Relaxed structures: C2/m As2Te3(100) on P4/nmm ThOSe(001)

2 cells of As2Te3(100) on 5 of ThOSe(001), with [010] along [100]; the film is strained by +0.5% and +0.2% in the plane and +0.2% along its normal. The learned potential PET-MAD placed the film on the substrate, for up to three pairs of terminations. DFT then relaxed up to 6 Å on each side of the interface, with the rest of the substrate held and the rest of the film rigid, and the same atoms of each slab alone.

The interface (32 As, 40 O, 40 Se, 48 Te and 40 Th atoms), relaxed in r2SCAN+rVV10:
200
Lattice="4.0301 0 0 0 20.1503 0 0 0 71.68" pbc="T T F"
Se 2.012 0.003 7.377
Se 2.012 4.033 7.377
Se 2.012 8.063 7.377
Se 2.012 12.093 7.377
Se 2.012 16.123 7.377
Th 0 2.014 8.661
Th 0 6.044 8.661
Th 0 10.074 8.661
Th 0 14.104 8.661
Th 0 18.134 8.661
O 0.004 -0.001 9.955
O 2.018 2.016 9.956
O 0.004 4.029 9.955
O 2.018 6.046 9.956
O 0.004 8.059 9.955
O 2.018 10.076 9.956
O 0.004 12.089 9.955
O 2.018 14.106 9.956
O 0.004 16.12 9.955
O 2.018 18.136 9.956
Th 2.015 0.001 11.278
Th 2.015 4.031 11.278
Th 2.015 8.062 11.278
Th 2.015 12.092 11.278
Th 2.015 16.122 11.278
Se 0 2.015 12.486
Se 0 6.045 12.486
Se 0 10.075 12.486
Se 0 14.105 12.486
Se 0 18.135 12.486
Se 2.015 0 14.428
Se 2.015 4.03 14.428
Se 2.015 8.06 14.428
Se 2.015 12.09 14.428
Se 2.015 16.12 14.428
Th 0 2.015 15.651
Th 0 6.045 15.651
Th 0 10.075 15.651
Th 0 14.105 15.651
Th 0 18.135 15.651
O 0 0 16.977
O 2.015 2.015 16.977
O 0 4.03 16.977
O 2.015 6.045 16.977
O 0 8.06 16.977
O 2.015 10.075 16.977
O 0 12.09 16.977
O 2.015 14.105 16.977
O 0 16.12 16.977
O 2.015 18.135 16.977
Th 2.015 0 18.304
Th 2.015 4.03 18.304
Th 2.015 8.06 18.304
Th 2.015 12.09 18.304
Th 2.015 16.12 18.304
Se 0 2.015 19.527
Se 0 6.045 19.527
Se 0 10.075 19.527
Se 0 14.105 19.527
Se 0 18.135 19.527
Se 2.015 0 21.469
Se 2.015 4.03 21.469
Se 2.015 8.06 21.469
Se 2.015 12.09 21.469
Se 2.015 16.12 21.469
Th 0 2.015 22.693
Th 0 6.045 22.693
Th 0 10.075 22.693
Th 0 14.105 22.693
Th 0 18.135 22.693
O 0 0 24.019
O 2.015 2.015 24.019
O 0 4.03 24.019
O 2.015 6.045 24.019
O 0 8.06 24.019
O 2.015 10.075 24.019
O 0 12.09 24.019
O 2.015 14.105 24.019
O 0 16.12 24.019
O 2.015 18.135 24.019
Th 2.015 0 25.345
Th 2.015 4.03 25.345
Th 2.015 8.06 25.345
Th 2.015 12.09 25.345
Th 2.015 16.12 25.345
Se 0 2.015 26.569
Se 0 6.045 26.569
Se 0 10.075 26.569
Se 0 14.105 26.569
Se 0 18.135 26.569
Se 2.015 0 28.511
Se 2.015 4.03 28.511
Se 2.015 8.06 28.511
Se 2.015 12.09 28.511
Se 2.015 16.12 28.511
Th 0 10.078 29.748
Th 0 14.1 29.73
Th 0 18.136 29.682
Th 0 2.027 29.752
Th 0 6.037 29.756
O 2.015 14.103 31.034
O 0 16.139 31
O 2.015 18.137 31.017
O 0.001 20.132 31.014
O 2.016 2.021 31.051
O 0.001 4.039 31.105
O 2.016 6.042 31.085
O 0 8.055 31.065
O 2.015 10.076 31.068
O 0 12.092 31.075
Th 2.015 16.146 32.316
Th 2.015 20.114 32.321
Th 2.016 4.03 32.44
Th 2.015 8.058 32.378
Th 2.015 12.108 32.396
Se 0.001 1.897 33.605
Se 0.001 14.208 33.592
Se 0.001 6.075 33.735
Se 0.001 10.071 33.682
Se 0.001 18.121 33.661
Te 2.018 3.186 35.928
Te 2.018 12.282 35.983
As 0.003 13.864 36.922
As 0.003 4.483 37.207
Te 0.005 9.447 37.441
Te 0.005 19.674 37.353
As 2.02 1.19 38.485
As 2.019 11.038 38.631
Te 2.02 16.557 38.687
Te 2.019 6.527 38.813
Te 0.005 13.03 39.388
Te 0.005 3.121 39.47
As 0.006 18.362 39.724
As 0.004 8.241 39.923
Te 2.021 20.083 40.839
As 2.021 15.301 41.009
As 2.022 5.162 41.078
Te 2.019 9.88 41.078
Te 0.006 6.547 42.296
Te 0.006 16.622 42.296
Te 0.002 2.279 43.272
Te 0.002 12.354 43.272
As 2.018 3.623 44.5
As 2.018 13.699 44.5
Te 2.017 8.961 44.673
Te 2.017 19.037 44.673
As 0.004 0.544 45.777
As 0.004 10.619 45.777
Te 0 5.808 46.05
Te 0 15.883 46.05
Te 2.019 2.413 46.839
Te 2.019 12.488 46.839
As 2.017 7.683 47.106
As 2.017 17.758 47.106
Te 0.003 9.342 48.208
Te 0.003 19.418 48.208
As 0.006 4.606 48.386
As 0.006 14.681 48.386
Te 2.022 5.952 49.614
Te 2.022 16.027 49.614
Te 2.017 1.684 50.59
Te 2.017 11.759 50.59
As 0.003 3.029 51.818
As 0.003 13.104 51.818
Te 0.002 8.366 51.991
Te 0.002 18.442 51.991
As 2.019 10.024 53.095
As 2.019 20.099 53.095
Te 2.015 5.213 53.368
Te 2.015 15.288 53.368
Te 0.004 1.817 54.156
Te 0.004 11.893 54.156
As 0.002 7.088 54.424
As 0.002 17.163 54.424
Te 2.018 8.748 55.526
Te 2.018 18.823 55.526
As 2.021 4.011 55.704
As 2.021 14.086 55.704
Te 0.006 5.357 56.932
Te 0.006 15.432 56.932
Te 0.002 1.089 57.908
Te 0.002 11.164 57.908
As 2.018 2.433 59.136
As 2.018 12.509 59.136
Te 2.01 7.781 59.275
Te 2.01 17.856 59.275
As 4.027 9.441 60.405
As 4.027 19.516 60.405
Te 4.026 4.664 60.713
Te 4.026 14.739 60.713
Te 2.013 1.201 61.456
Te 2.013 11.276 61.456
As 2.007 6.551 61.722
As 2.007 16.626 61.722
Te 4.026 8.203 62.849
Te 4.026 18.278 62.849
As 0.009 3.531 63.076
As 0.009 13.606 63.076
Te 2.021 4.903 64.269
Te 2.021 14.979 64.269

The strained slab of C2/m As2Te3(100) alone (32 As and 48 Te atoms), relaxed in r2SCAN+rVV10:
80
Lattice="4.0301 0 0 0 20.1503 0 0 0 43.2" pbc="T T F"
Te 2.022 2.713 7.48
Te 2.022 12.788 7.48
As 0.007 4.105 8.66
As 0.007 14.181 8.66
Te 0.008 9.526 8.88
Te 0.009 19.603 8.88
As 2.022 1.087 9.996
As 2.022 11.161 9.997
Te 2.025 6.425 10.249
Te 2.025 16.5 10.248
Te 0.009 2.964 11.018
Te 0.008 13.037 11.016
As 0.008 8.24 11.313
As 0.009 18.315 11.312
Te 2.023 9.897 12.423
Te 2.023 19.972 12.421
As 2.027 5.174 12.56
As 2.027 15.251 12.559
Te 0.013 6.551 13.797
Te 0.013 16.626 13.797
Te 0.008 2.283 14.774
Te 0.008 12.358 14.774
As 2.024 3.627 16.001
As 2.024 13.703 16.001
Te 2.023 8.965 16.174
Te 2.023 19.041 16.174
As 0.01 0.548 17.278
As 0.01 10.623 17.278
Te 0.006 5.812 17.552
Te 0.006 15.887 17.552
Te 2.025 2.416 18.34
Te 2.025 12.492 18.34
As 2.023 7.686 18.607
As 2.023 17.762 18.607
Te 0.009 9.346 19.709
Te 0.009 19.422 19.709
As 0.012 4.61 19.887
As 0.012 14.685 19.887
Te 2.028 5.956 21.115
Te 2.028 16.031 21.115
Te 2.023 1.688 22.092
Te 2.023 11.763 22.092
As 0.009 3.032 23.319
As 0.009 13.108 23.319
Te 0.008 8.37 23.492
Te 0.008 18.445 23.492
As 2.025 10.028 24.596
As 2.025 20.103 24.596
Te 2.021 5.217 24.87
Te 2.021 15.292 24.87
Te 0.01 1.821 25.658
Te 0.01 11.897 25.658
As 0.009 7.091 25.925
As 0.009 17.167 25.925
Te 2.024 8.751 27.027
Te 2.024 18.827 27.027
As 2.027 4.015 27.205
As 2.027 14.09 27.205
Te 0.013 5.361 28.433
Te 0.013 15.436 28.433
Te 0.008 1.093 29.41
Te 0.008 11.168 29.41
As 2.024 2.437 30.637
As 2.024 12.512 30.637
Te 2.017 7.785 30.777
Te 2.017 17.86 30.777
As 0.003 9.445 31.907
As 0.003 19.52 31.907
Te 0.002 4.668 32.214
Te 0.002 14.743 32.214
Te 2.019 1.205 32.957
Te 2.019 11.28 32.957
As 2.013 6.554 33.224
As 2.013 16.63 33.224
Te 0.002 8.207 34.351
Te 0.002 18.282 34.351
As 0.015 3.535 34.577
As 0.015 13.61 34.577
Te 2.027 4.907 35.77
Te 2.027 14.982 35.77
